Relaxed crystal structures

Be2B6O11 (P-1), relaxed in PBEsol:
{"group": "P-1", "cell": {"a": 7.158, "b": 7.15, "c": 55.839, "alpha": 69.22, "beta": 69.21, "gamma": 108.07}, "sites": [["Be", "2i", 0.2401, 0.4167, 0.0938], ["Be", "2i", 0.2308, 0.4093, 0.2313], ["Be", "2i", 0.23, 0.4087, 0.3683], ["Be", "2i", 0.2275, 0.4056, 0.5055], ["Be", "2i", 0.2249, 0.4023, 0.6428], ["Be", "2i", 0.2206, 0.3998, 0.7801], ["Be", "2i", 0.1824, 0.7782, 0.2621], ["Be", "2i", 0.1797, 0.7752, 0.3994], ["Be", "2i", 0.1771, 0.772, 0.5367], ["Be", "2i", 0.1746, 0.7688, 0.6739], ["Be", "2i", 0.1731, 0.7675, 0.8111], ["Be", "2i", 0.5987, 0.8279, 0.2864], ["Be", "2i", 0.5954, 0.8237, 0.4239], ["Be", "2i", 0.5928, 0.8205, 0.5611], ["Be", "2i", 0.5903, 0.8176, 0.6984], ["Be", "2i", 0.5884, 0.8094, 0.8355], ["B", "2i", 0.2308, 0.4249, 0.0053], ["B", "2i", 0.2307, 0.4054, 0.0485], ["B", "2i", 0.2309, 0.4214, 0.1394], ["B", "2i", 0.2279, 0.4128, 0.1853], ["B", "2i", 0.2356, 0.4117, 0.2765], ["B", "2i", 0.2202, 0.4073, 0.323], ["B", "2i", 0.2333, 0.4091, 0.4137], ["B", "2i", 0.2175, 0.4041, 0.4603], ["B", "2i", 0.2307, 0.4059, 0.551], ["B", "2i", 0.2149, 0.4009, 0.5976], ["B", "2i", 0.2281, 0.4026, 0.6883], ["B", "2i", 0.2124, 0.3978, 0.7349], ["B", "2i", 0.2305, 0.3977, 0.8255], ["B", "2i", 0.2117, 0.3991, 0.8726], ["B", "2i", 0.2142, 0.3961, 0.9153], ["B", "2i", 0.2291, 0.4067, 0.9601], ["B", "2i", 0.1899, 0.7852, 0.0341], ["B", "2i", 0.2024, 0.7956, 0.079], ["B", "2i", 0.1883, 0.7737, 0.1254], ["B", "2i", 0.1884, 0.7857, 0.1702], ["B", "2i", 0.1919, 0.7898, 0.2154], ["B", "2i", 0.1791, 0.7731, 0.3081], ["B", "2i", 0.1889, 0.7869, 0.3527], ["B", "2i", 0.1763, 0.7701, 0.4454], ["B", "2i", 0.1863, 0.7838, 0.4899], ["B", "2i", 0.1738, 0.7669, 0.5826], ["B", "2i", 0.1837, 0.7806, 0.6272], ["B", "2i", 0.1716, 0.764, 0.7199], ["B", "2i", 0.1792, 0.7753, 0.7648], ["B", "2i", 0.168, 0.7621, 0.8571], ["B", "2i", 0.1833, 0.7814, 0.8998], ["B", "2i", 0.1824, 0.7837, 0.9458], ["B", "2i", 0.1785, 0.7651, 0.9909], ["B", "2i", 0.6021, 0.8411, 0.0597], ["B", "2i", 0.6047, 0.8369, 0.1481], ["B", "2i", 0.5953, 0.8261, 0.1953], ["B", "2i", 0.6009, 0.8189, 0.241], ["B", "2i", 0.5956, 0.8283, 0.3322], ["B", "2i", 0.5988, 0.8162, 0.3783], ["B", "2i", 0.5932, 0.8252, 0.4695], ["B", "2i", 0.5962, 0.813, 0.5156], ["B", "2i", 0.5906, 0.822, 0.6068], ["B", "2i", 0.5936, 0.8098, 0.6529], ["B", "2i", 0.5875, 0.819, 0.744], ["B", "2i", 0.5904, 0.8063, 0.7901], ["B", "2i", 0.5912, 0.8156, 0.8804], ["B", "2i", 0.5976, 0.8204, 0.9269], ["B", "2i", 0.6031, 0.8311, 0.0137], ["O", "2i", 0.2857, 0.3469, 0.0271], ["O", "2i", 0.3031, 0.3329, 0.0705], ["O", "2i", 0.3123, 0.3385, 0.1185], ["O", "2i", 0.2862, 0.3425, 0.1636], ["O", "2i", 0.3029, 0.3391, 0.2066], ["O", "2i", 0.3133, 0.3356, 0.2553], ["O", "2i", 0.2821, 0.3341, 0.3009], ["O", "2i", 0.3006, 0.3362, 0.3437], ["O", "2i", 0.311, 0.3333, 0.3925], ["O", "2i", 0.2798, 0.3315, 0.4381], ["O", "2i", 0.2981, 0.333, 0.481], ["O", "2i", 0.3084, 0.3301, 0.5297], ["O", "2i", 0.2773, 0.3283, 0.5753], ["O", "2i", 0.2954, 0.3298, 0.6183], ["O", "2i", 0.3058, 0.3268, 0.667], ["O", "2i", 0.2746, 0.3249, 0.7127], ["O", "2i", 0.2922, 0.3264, 0.7557], ["O", "2i", 0.3019, 0.324, 0.8041], ["O", "2i", 0.2888, 0.3209, 0.849], ["O", "2i", 0.2751, 0.3376, 0.8936], ["O", "2i", 0.2914, 0.3291, 0.9378], ["O", "2i", 0.2968, 0.3337, 0.9825], ["O", "2i", 0.0261, 0.6948, 0.0237], ["O", "2i", 0.0451, 0.7079, 0.0672], ["O", "2i", 0.042, 0.7098, 0.113], ["O", "2i", 0.0316, 0.7084, 0.1588], ["O", "2i", 0.0586, 0.7269, 0.2014], ["O", "2i", 0.0391, 0.7082, 0.2472], ["O", "2i", 0.0256, 0.6966, 0.2974], ["O", "2i", 0.0544, 0.7261, 0.3389], ["O", "2i", 0.0367, 0.7056, 0.3844], ["O", "2i", 0.023, 0.6932, 0.4347], ["O", "2i", 0.0518, 0.723, 0.4761], ["O", "2i", 0.0342, 0.7025, 0.5217], ["O", "2i", 0.0204, 0.69, 0.572], ["O", "2i", 0.0492, 0.7198, 0.6134], ["O", "2i", 0.0315, 0.6991, 0.659], ["O", "2i", 0.0181, 0.6872, 0.7092], ["O", "2i", 0.047, 0.7171, 0.7506], ["O", "2i", 0.0246, 0.6872, 0.7968], ["O", "2i", 0.029, 0.7107, 0.8444], ["O", "2i", 0.0383, 0.6997, 0.888], ["O", "2i", 0.0395, 0.7052, 0.9326], ["O", "2i", 0.0352, 0.7063, 0.978], ["O", "2i", 0.681, 0.9675, 0.0271], ["O", "2i", 0.6754, 0.9808, 0.07], ["O", "2i", 0.673, 0.98, 0.1193], ["O", "2i", 0.6686, 0.9709, 0.1631], ["O", "2i", 0.6711, 0.9529, 0.209], ["O", "2i", 0.6755, 0.9724, 0.2516], ["O", "2i", 0.6725, 0.9824, 0.3006], ["O", "2i", 0.6724, 0.9518, 0.3461], ["O", "2i", 0.6703, 0.9678, 0.3893], ["O", "2i", 0.6701, 0.9794, 0.4379], ["O", "2i", 0.6699, 0.9486, 0.4834], ["O", "2i", 0.6677, 0.9646, 0.5266], ["O", "2i", 0.6676, 0.9762, 0.5751], ["O", "2i", 0.6673, 0.9454, 0.6207], ["O", "2i", 0.6651, 0.9615, 0.6638], ["O", "2i", 0.6645, 0.9733, 0.7124], ["O", "2i", 0.6637, 0.9421, 0.7579], ["O", "2i", 0.6627, 0.9591, 0.8009], ["O", "2i", 0.666, 0.9659, 0.8488], ["O", "2i", 0.6725, 0.9593, 0.8924], ["O", "2i", 0.6712, 0.9699, 0.9357], ["O", "2i", 0.6794, 0.9784, 0.9843], ["O", "2i", 0.3367, 0.6723, 0.0335], ["O", "2i", 0.3484, 0.6893, 0.0771], ["O", "2i", 0.3104, 0.6589, 0.1256], ["O", "2i", 0.3388, 0.6754, 0.1686], ["O", "2i", 0.3417, 0.686, 0.2134], ["O", "2i", 0.3481, 0.6667, 0.2597], ["O", "2i", 0.3214, 0.6605, 0.3067], ["O", "2i", 0.3408, 0.6859, 0.3503], ["O", "2i", 0.346, 0.6642, 0.3968], ["O", "2i", 0.3183, 0.6571, 0.444], ["O", "2i", 0.3383, 0.6828, 0.4876], ["O", "2i", 0.3434, 0.6611, 0.534], ["O", "2i", 0.3158, 0.6539, 0.5813], ["O", "2i", 0.3357, 0.6796, 0.6248], ["O", "2i", 0.3408, 0.6577, 0.6713], ["O", "2i", 0.3134, 0.6508, 0.7185], ["O", "2i", 0.3328, 0.6764, 0.7621], ["O", "2i", 0.337, 0.6511, 0.8087], ["O", "2i", 0.3132, 0.6542, 0.8542], ["O", "2i", 0.3309, 0.6662, 0.8991], ["O", "2i", 0.3344, 0.6646, 0.9436], ["O", "2i", 0.3107, 0.6616, 0.9895]]}

Be2B6O11 (P1), relaxed in r2SCAN:
{"group": "P1", "cell": {"a": 7.15, "b": 7.143, "c": 55.829, "alpha": 69.23, "beta": 69.21, "gamma": 108.1}, "sites": [["Be", "1a", 0.404, 0.18, 0.235], ["Be", "1a", 0.4003, 0.1764, 0.3723], ["Be", "1a", 0.3976, 0.1733, 0.5096], ["Be", "1a", 0.3949, 0.1702, 0.6468], ["Be", "1a", 0.3909, 0.1647, 0.7848], ["Be", "1a", 0.8178, 0.2264, 0.1235], ["Be", "1a", 0.8183, 0.2269, 0.2597], ["Be", "1a", 0.8158, 0.224, 0.3969], ["Be", "1a", 0.8131, 0.2209, 0.5341], ["Be", "1a", 0.8103, 0.2178, 0.6713], ["Be", "1a", 0.8028, 0.212, 0.8085], ["Be", "1a", 0.7664, 0.5958, 0.1536], ["Be", "1a", 0.7693, 0.5945, 0.2906], ["Be", "1a", 0.7666, 0.5913, 0.4279], ["Be", "1a", 0.7639, 0.5882, 0.5651], ["Be", "1a", 0.7615, 0.5856, 0.7022], ["Be", "1a", 0.7636, 0.5888, 0.8389], ["Be", "1a", 0.5909, 0.822, 0.2203], ["Be", "1a", 0.5891, 0.8197, 0.3573], ["Be", "1a", 0.5864, 0.8167, 0.4945], ["Be", "1a", 0.5837, 0.8136, 0.6318], ["Be", "1a", 0.58, 0.8108, 0.7689], ["Be", "1a", 0.1768, 0.7764, 0.1953], ["Be", "1a", 0.1737, 0.7722, 0.3328], ["Be", "1a", 0.171, 0.7691, 0.47], ["Be", "1a", 0.1683, 0.7661, 0.6072], ["Be", "1a", 0.1656, 0.7637, 0.7444], ["Be", "1a", 0.2278, 0.4137, 0.1645], ["Be", "1a", 0.2228, 0.4049, 0.3018], ["Be", "1a", 0.2202, 0.4019, 0.439], ["Be", "1a", 0.2175, 0.3988, 0.5762], ["Be", "1a", 0.2144, 0.3954, 0.7136], ["B", "1a", 0.3979, 0.1719, 0.0536], ["B", "1a", 0.4056, 0.1893, 0.098], ["B", "1a", 0.4071, 0.1996, 0.1429], ["B", "1a", 0.406, 0.1783, 0.1893], ["B", "1a", 0.4, 0.187, 0.2806], ["B", "1a", 0.4027, 0.1748, 0.3267], ["B", "1a", 0.3971, 0.1839, 0.4178], ["B", "1a", 0.4, 0.1717, 0.4639], ["B", "1a", 0.3944, 0.1808, 0.5551], ["B", "1a", 0.3973, 0.1687, 0.6011], ["B", "1a", 0.3918, 0.178, 0.6923], ["B", "1a", 0.3955, 0.1667, 0.7384], ["B", "1a", 0.3887, 0.1663, 0.8311], ["B", "1a", 0.3949, 0.1674, 0.8734], ["B", "1a", 0.3955, 0.1707, 0.9194], ["B", "1a", 0.399, 0.17, 0.965], ["B", "1a", 0.8101, 0.2105, 0.0333], ["B", "1a", 0.8171, 0.2228, 0.0788], ["B", "1a", 0.8121, 0.2161, 0.1694], ["B", "1a", 0.8224, 0.2324, 0.2137], ["B", "1a", 0.8091, 0.2154, 0.3063], ["B", "1a", 0.8192, 0.2291, 0.3509], ["B", "1a", 0.8066, 0.2124, 0.4435], ["B", "1a", 0.8165, 0.2261, 0.4881], ["B", "1a", 0.8039, 0.2093, 0.5808], ["B", "1a", 0.8137, 0.2229, 0.6253], ["B", "1a", 0.8009, 0.2061, 0.718], ["B", "1a", 0.8097, 0.2188, 0.7627], ["B", "1a", 0.8015, 0.2086, 0.8543], ["B", "1a", 0.8012, 0.2064, 0.8994], ["B", "1a", 0.8053, 0.2094, 0.9449], ["B", "1a", 0.817, 0.232, 0.9882], ["B", "1a", 0.7657, 0.5918, 0.0187], ["B", "1a", 0.7793, 0.6055, 0.0637], ["B", "1a", 0.7623, 0.6019, 0.1074], ["B", "1a", 0.7812, 0.5999, 0.1985], ["B", "1a", 0.766, 0.5939, 0.2452], ["B", "1a", 0.7789, 0.5955, 0.3359], ["B", "1a", 0.7632, 0.5907, 0.3825], ["B", "1a", 0.7762, 0.5924, 0.4731], ["B", "1a", 0.7605, 0.5876, 0.5197], ["B", "1a", 0.7735, 0.5893, 0.6103], ["B", "1a", 0.7578, 0.5847, 0.6569], ["B", "1a", 0.7701, 0.586, 0.7475], ["B", "1a", 0.7556, 0.5821, 0.7939], ["B", "1a", 0.7739, 0.5967, 0.8834], ["B", "1a", 0.7787, 0.5945, 0.9308], ["B", "1a", 0.757, 0.5729, 0.974], ["B", "1a", 0.5972, 0.8341, 0.0388], ["B", "1a", 0.5954, 0.8338, 0.1276], ["B", "1a", 0.5936, 0.8148, 0.1748], ["B", "1a", 0.5893, 0.8243, 0.2658], ["B", "1a", 0.5922, 0.8121, 0.3119], ["B", "1a", 0.5867, 0.8212, 0.403], ["B", "1a", 0.5896, 0.8092, 0.4491], ["B", "1a", 0.584, 0.8182, 0.5402], ["B", "1a", 0.5869, 0.8061, 0.5863], ["B", "1a", 0.5809, 0.8149, 0.6774], ["B", "1a", 0.5836, 0.8027, 0.7235], ["B", "1a", 0.5791, 0.8102, 0.8147], ["B", "1a", 0.5667, 0.7901, 0.8614], ["B", "1a", 0.5931, 0.8186, 0.9051], ["B", "1a", 0.5964, 0.828, 0.9928], ["B", "1a", 0.1838, 0.7861, 0.0133], ["B", "1a", 0.1826, 0.7888, 0.0599], ["B", "1a", 0.1783, 0.7654, 0.1056], ["B", "1a", 0.1823, 0.7848, 0.1486], ["B", "1a", 0.1728, 0.7701, 0.2415], ["B", "1a", 0.1829, 0.7839, 0.2861], ["B", "1a", 0.1702, 0.767, 0.3788], ["B", "1a", 0.1801, 0.7806, 0.4234], ["B", "1a", 0.1675, 0.7639, 0.516], ["B", "1a", 0.1774, 0.7775, 0.5606], ["B", "1a", 0.1649, 0.761, 0.6532], ["B", "1a", 0.1745, 0.7744, 0.6978], ["B", "1a", 0.1617, 0.7615, 0.7903], ["B", "1a", 0.1573, 0.7678, 0.8369], ["B", "1a", 0.1591, 0.7636, 0.9255], ["B", "1a", 0.1731, 0.7628, 0.9698], ["B", "1a", 0.2196, 0.4065, 0.0278], ["B", "1a", 0.2249, 0.4136, 0.0729], ["B", "1a", 0.2198, 0.42, 0.1197], ["B", "1a", 0.2288, 0.4086, 0.2101], ["B", "1a", 0.213, 0.4034, 0.2566], ["B", "1a", 0.2262, 0.4054, 0.3472], ["B", "1a", 0.2105, 0.4006, 0.3938], ["B", "1a", 0.2235, 0.4024, 0.4844], ["B", "1a", 0.2079, 0.3976, 0.531], ["B", "1a", 0.2208, 0.3993, 0.6217], ["B", "1a", 0.2052, 0.3945, 0.6683], ["B", "1a", 0.218, 0.3958, 0.759], ["B", "1a", 0.2001, 0.3954, 0.8053], ["B", "1a", 0.2116, 0.4001, 0.8496], ["B", "1a", 0.2168, 0.4078, 0.8942], ["B", "1a", 0.2237, 0.4037, 0.9398], ["B", "1a", 0.2269, 0.4213, 0.9848], ["O", "1a", 0.3208, 0.024, 0.0447], ["O", "1a", 0.331, 0.0437, 0.0862], ["O", "1a", 0.3308, 0.0511, 0.1302], ["O", "1a", 0.3295, 0.0557, 0.1751], ["O", "1a", 0.3282, 0.0238, 0.221], ["O", "1a", 0.3287, 0.0354, 0.2696], ["O", "1a", 0.3264, 0.0512, 0.3128], ["O", "1a", 0.3256, 0.0206, 0.3584], ["O", "1a", 0.3255, 0.032, 0.4069], ["O", "1a", 0.3235, 0.0482, 0.4501], ["O", "1a", 0.3229, 0.0175, 0.4956], ["O", "1a", 0.3228, 0.0289, 0.5441], ["O", "1a", 0.3209, 0.0452, 0.5873], ["O", "1a", 0.3203, 0.0145, 0.6328], ["O", "1a", 0.32, 0.0259, 0.6814], ["O", "1a", 0.3186, 0.0428, 0.7245], ["O", "1a", 0.3188, 0.0137, 0.7699], ["O", "1a", 0.3134, 0.0204, 0.8195], ["O", "1a", 0.3238, 0.0477, 0.8609], ["O", "1a", 0.319, 0.031, 0.9064], ["O", "1a", 0.3222, 0.0321, 0.9509], ["O", "1a", 0.3172, 0.0208, 0.9945], ["O", "1a", 0.6687, 0.9621, 0.0066], ["O", "1a", 0.6647, 0.9762, 0.049], ["O", "1a", 0.6708, 0.9915, 0.0982], ["O", "1a", 0.6664, 0.9493, 0.1432], ["O", "1a", 0.6643, 0.9651, 0.1861], ["O", "1a", 0.6657, 0.9784, 0.2342], ["O", "1a", 0.6654, 0.9475, 0.2797], ["O", "1a", 0.6635, 0.9637, 0.3229], ["O", "1a", 0.6634, 0.9751, 0.3714], ["O", "1a", 0.6629, 0.9445, 0.4169], ["O", "1a", 0.6609, 0.9607, 0.46], ["O", "1a", 0.6607, 0.972, 0.5086], ["O", "1a", 0.6601, 0.9415, 0.5541], ["O", "1a", 0.6582, 0.9577, 0.5973], ["O", "1a", 0.6577, 0.9689, 0.6458], ["O", "1a", 0.6568, 0.9382, 0.6914], ["O", "1a", 0.6545, 0.9546, 0.7345], ["O", "1a", 0.65, 0.9635, 0.7834], ["O", "1a", 0.6476, 0.9338, 0.8287], ["O", "1a", 0.6564, 0.9507, 0.8723], ["O", "1a", 0.662, 0.9716, 0.9139], ["O", "1a", 0.6744, 0.9734, 0.9634], ["O", "1a", 0.959, 0.2865, 0.0013], ["O", "1a", 0.9544, 0.2939, 0.046], ["O", "1a", 0.9774, 0.3176, 0.088], ["O", "1a", 0.9645, 0.2918, 0.138], ["O", "1a", 0.9471, 0.2798, 0.183], ["O", "1a", 0.975, 0.3086, 0.2245], ["O", "1a", 0.9612, 0.2964, 0.2747], ["O", "1a", 0.9435, 0.2764, 0.3202], ["O", "1a", 0.9722, 0.3057, 0.3616], ["O", "1a", 0.9587, 0.2936, 0.4118], ["O", "1a", 0.9409, 0.2734, 0.4574], ["O", "1a", 0.9696, 0.3027, 0.4988], ["O", "1a", 0.956, 0.2905, 0.5491], ["O", "1a", 0.9382, 0.2702, 0.5946], ["O", "1a", 0.9668, 0.2994, 0.6361], ["O", "1a", 0.9533, 0.2872, 0.6863], ["O", "1a", 0.9345, 0.2652, 0.732], ["O", "1a", 0.9635, 0.2938, 0.7734], ["O", "1a", 0.9485, 0.2818, 0.8232], ["O", "1a", 0.954, 0.2908, 0.8661], ["O", "1a", 0.9526, 0.2827, 0.9117], ["O", "1a", 0.9688, 0.2961, 0.9559], ["O", "1a", 0.0209, 0.6967, 0.0025], ["O", "1a", 0.0404, 0.7114, 0.0461], ["O", "1a", 0.0291, 0.7016, 0.0927], ["O", "1a", 0.0453, 0.7231, 0.1356], ["O", "1a", 0.0349, 0.7131, 0.18], ["O", "1a", 0.0197, 0.6938, 0.2308], ["O", "1a", 0.0483, 0.7229, 0.2723], ["O", "1a", 0.0304, 0.7025, 0.3179], ["O", "1a", 0.0168, 0.69, 0.3681], ["O", "1a", 0.0455, 0.7193, 0.4096], ["O", "1a", 0.0276, 0.6991, 0.4551], ["O", "1a", 0.0141, 0.6869, 0.5054], ["O", "1a", 0.0428, 0.7162, 0.5468], ["O", "1a", 0.0249, 0.696, 0.5924], ["O", "1a", 0.0115, 0.6839, 0.6426], ["O", "1a", 0.0402, 0.7134, 0.684], ["O", "1a", 0.0218, 0.6926, 0.7296], ["O", "1a", 0.0093, 0.683, 0.7795], ["O", "1a", 0.0388, 0.7146, 0.8206], ["O", "1a", 0.0067, 0.6763, 0.8669], ["O", "1a", 0.0175, 0.6832, 0.9161], ["O", "1a", 0.034, 0.7165, 0.9564], ["O", "1a", 0.7044, 0.6721, 0.0407], ["O", "1a", 0.7199, 0.671, 0.0842], ["O", "1a", 0.6921, 0.6747, 0.129], ["O", "1a", 0.6976, 0.6672, 0.1784], ["O", "1a", 0.7188, 0.6707, 0.221], ["O", "1a", 0.6882, 0.6695, 0.2665], ["O", "1a", 0.6981, 0.6664, 0.3153], ["O", "1a", 0.7162, 0.6676, 0.3582], ["O", "1a", 0.6855, 0.6664, 0.4037], ["O", "1a", 0.6954, 0.6634, 0.4525], ["O", "1a", 0.7134, 0.6646, 0.4954], ["O", "1a", 0.6828, 0.6633, 0.541], ["O", "1a", 0.6928, 0.6604, 0.5897], ["O", "1a", 0.7108, 0.6616, 0.6326], ["O", "1a", 0.6801, 0.6604, 0.6782], ["O", "1a", 0.6898, 0.6573, 0.7269], ["O", "1a", 0.7073, 0.6594, 0.7697], ["O", "1a", 0.6795, 0.6591, 0.8151], ["O", "1a", 0.6877, 0.6588, 0.8633], ["O", "1a", 0.7028, 0.6661, 0.9066], ["O", "1a", 0.6937, 0.642, 0.9531], ["O", "1a", 0.6942, 0.6621, 0.9968], ["O", "1a", 0.2801, 0.3449, 0.0069], ["O", "1a", 0.2936, 0.336, 0.0511], ["O", "1a", 0.2919, 0.3363, 0.0959], ["O", "1a", 0.2996, 0.3406, 0.1401], ["O", "1a", 0.3073, 0.3336, 0.1887], ["O", "1a", 0.2755, 0.3307, 0.2344], ["O", "1a", 0.2934, 0.332, 0.2773], ["O", "1a", 0.3035, 0.3293, 0.326], ["O", "1a", 0.2728, 0.3281, 0.3716], ["O", "1a", 0.2908, 0.3291, 0.4145], ["O", "1a", 0.3008, 0.3263, 0.4632], ["O", "1a", 0.2702, 0.325, 0.5088], ["O", "1a", 0.2882, 0.3261, 0.5517], ["O", "1a", 0.2982, 0.3233, 0.6005], ["O", "1a", 0.2676, 0.322, 0.646], ["O", "1a", 0.2855, 0.3232, 0.689], ["O", "1a", 0.2961, 0.3209, 0.7378], ["O", "1a", 0.2657, 0.32, 0.7836], ["O", "1a", 0.2775, 0.3271, 0.8275], ["O", "1a", 0.282, 0.3244, 0.8722], ["O", "1a", 0.2834, 0.319, 0.918], ["O", "1a", 0.2947, 0.3314, 0.9617], ["O", "1a", 0.6599, 0.3342, 0.0353], ["O", "1a", 0.666, 0.3418, 0.0793], ["O", "1a", 0.6561, 0.3426, 0.1252], ["O", "1a", 0.6603, 0.3187, 0.1715], ["O", "1a", 0.6819, 0.3468, 0.2149], ["O", "1a", 0.6527, 0.3385, 0.2622], ["O", "1a", 0.6576, 0.3168, 0.3087], ["O", "1a", 0.6775, 0.3423, 0.3522], ["O", "1a", 0.6499, 0.3353, 0.3995], ["O", "1a", 0.6549, 0.3136, 0.4459], ["O", "1a", 0.6747, 0.3392, 0.4895], ["O", "1a", 0.6472, 0.3323, 0.5367], ["O", "1a", 0.6522, 0.3106, 0.5831], ["O", "1a", 0.672, 0.3362, 0.6267], ["O", "1a", 0.6446, 0.3294, 0.6739], ["O", "1a", 0.6503, 0.3083, 0.7203], ["O", "1a", 0.6688, 0.3325, 0.764], ["O", "1a", 0.6422, 0.3287, 0.8105], ["O", "1a", 0.652, 0.3103, 0.8569], ["O", "1a", 0.6513, 0.3228, 0.9014], ["O", "1a", 0.6588, 0.3208, 0.9457], ["O", "1a", 0.6894, 0.3396, 0.9893], ["O", "1a", 0.3282, 0.67, 0.0128], ["O", "1a", 0.3351, 0.6715, 0.0571], ["O", "1a", 0.3063, 0.6558, 0.1041], ["O", "1a", 0.3357, 0.6904, 0.1466], ["O", "1a", 0.3398, 0.6626, 0.1934], ["O", "1a", 0.3137, 0.656, 0.2404], ["O", "1a", 0.3341, 0.6821, 0.2839], ["O", "1a", 0.3391, 0.6603, 0.3303], ["O", "1a", 0.3117, 0.6535, 0.3775], ["O", "1a", 0.3315, 0.6791, 0.4211], ["O", "1a", 0.3365, 0.6574, 0.4675], ["O", "1a", 0.309, 0.6504, 0.5148], ["O", "1a", 0.3288, 0.676, 0.5583], ["O", "1a", 0.3338, 0.6543, 0.6048], ["O", "1a", 0.3063, 0.6474, 0.652], ["O", "1a", 0.3257, 0.6727, 0.6956], ["O", "1a", 0.3303, 0.6505, 0.7421], ["O", "1a", 0.302, 0.6455, 0.7891], ["O", "1a", 0.3165, 0.6553, 0.8334], ["O", "1a", 0.3291, 0.6436, 0.8789], ["O", "1a", 0.3287, 0.6605, 0.9231], ["O", "1a", 0.3011, 0.6557, 0.969]]}
